Relaxed structures from a DFT study of these cases:
- an inhibitor layer of aniline (bound by aniline → C6H6N* + H*, opening a bond of the surface) on dried amorphous SiO2, with strained, exposed Si and 1.4 free OH per nm²
- a full inhibitor layer of aniline (bound by aniline → C6H6N* + H*, opening a bond of the surface) on dried amorphous SiO2, with strained, exposed Si and 1.4 free OH per nm²

They can include metastable forms and reference structures, such as a clean host or a free molecule. Learned potentials proposed many of the starting structures, and made any amorphous part.

A slab (C6H15NO58Si29), relaxed in r2SCAN+rVV10 with the first 34 atoms held:
109
Lattice="12.0481 0 0 -0.1842 12.0409 0 0 0 30" pbc="T T F"
H 6.495 8.504 6
H 1.397 2.37 6.221
H 5.891 4.253 6.189
H 11.44 11.547 6.235
O 0.269 11.591 6.618
O 0.771 2.226 6.933
O 8.161 3.645 7.092
H 10.633 4.226 7.212
Si 6.606 3.958 7.436
Si 6.571 8.685 7.449
Si 0.771 0.764 7.654
O 7.192 10.182 7.744
H 2.94 4.14 7.884
Si 9.444 3.98 8.027
O 5.941 2.668 8.148
O 7.549 7.546 8.092
O 5.076 8.57 8.086
O 2.237 0.405 8.21
O 6.488 5.182 8.481
O 9.145 0.083 8.704
O 11.695 0.874 8.784
O 9.067 5.368 8.81
O 3.884 10.753 8.875
O 9.703 2.679 8.951
Si 7.654 6.183 8.968
Si 7.948 10.878 9.001
Si 3.326 0.06 9.346
Si 10.2 1.178 9.301
Si 4.285 9.267 9.312
O 8.806 9.659 9.647
O 2.968 8.441 9.835
O 6.863 11.426 10.101
O 5.329 9.28 10.562
O 2.308 11.819 10.685
Si 2.959 4.262 9.352
O 3.016 5.862 9.458
O 4.487 1.144 9.65
Si 5.353 2.508 9.661
O 4.333 3.702 10.003
O 1.735 3.584 10.209
O 7.377 6.385 10.559
Si 2.866 7.009 10.555
O 6.538 2.617 10.781
O 10.342 1.031 10.882
O 1.413 6.761 11.235
Si 9.216 9.523 11.225
O 4.156 7.021 11.556
O 10.654 10.107 11.642
O 9.083 3.168 11.687
O 9.069 7.986 11.657
Si 7.069 11.53 11.685
Si 1.33 3.257 11.765
O 11.768 3.052 11.888
Si 5.015 8.37 11.904
Si 10.389 2.212 11.991
Si 7.624 2.51 11.979
Si 7.754 7.091 11.963
O 8.107 10.362 12.05
O 7.941 0.903 12.115
Si 2.054 0.248 12.188
O 2.086 1.892 12.258
O 6.466 7.957 12.475
O 0.348 11.846 12.54
O 5.758 11.518 12.623
O 1.735 4.583 12.656
Si 1.213 6.144 12.723
O 4.115 9.227 12.912
Si 11.372 10.666 12.996
O 8.118 6.155 13.238
O 2.864 11.576 13.267
O 10.189 1.448 13.381
O 7.168 2.999 13.448
O 11.77 6.133 13.364
O 1.978 7.277 13.62
O 0.229 9.447 13.554
Si 3.566 10.289 13.995
O 10.227 11.172 14.079
Si 9.249 0.317 14.18
Si 6.057 11.699 14.247
H 5.568 5.104 14.385
Si 1.247 8.516 14.412
H 7.924 9.017 14.372
O 7.673 11.358 14.357
Si 8.503 6.78 14.706
O 8.596 8.395 14.659
O 6.055 1.143 14.847
H 3.146 5.19 14.841
Si 7.237 2.275 14.934
O 2.45 9.505 14.903
O 4.869 10.771 14.871
Si 11.55 6.353 14.985
O 8.644 1.466 15.206
C 5.185 5.701 15.205
O 9.966 6.326 15.226
C 3.825 5.753 15.467
O 0.263 7.73 15.456
H 11.869 4.303 15.838
O 0.219 5.176 15.838
N 7.478 6.118 15.927
H 7.249 4.263 15.985
O 6.983 3.326 16.099
C 6.074 6.347 16.061
C 3.336 6.476 16.549
H 7.932 6.251 16.826
H 2.275 6.482 16.761
C 5.587 7.104 17.124
C 4.221 7.169 17.363
H 6.285 7.62 17.777
H 3.852 7.75 18.2
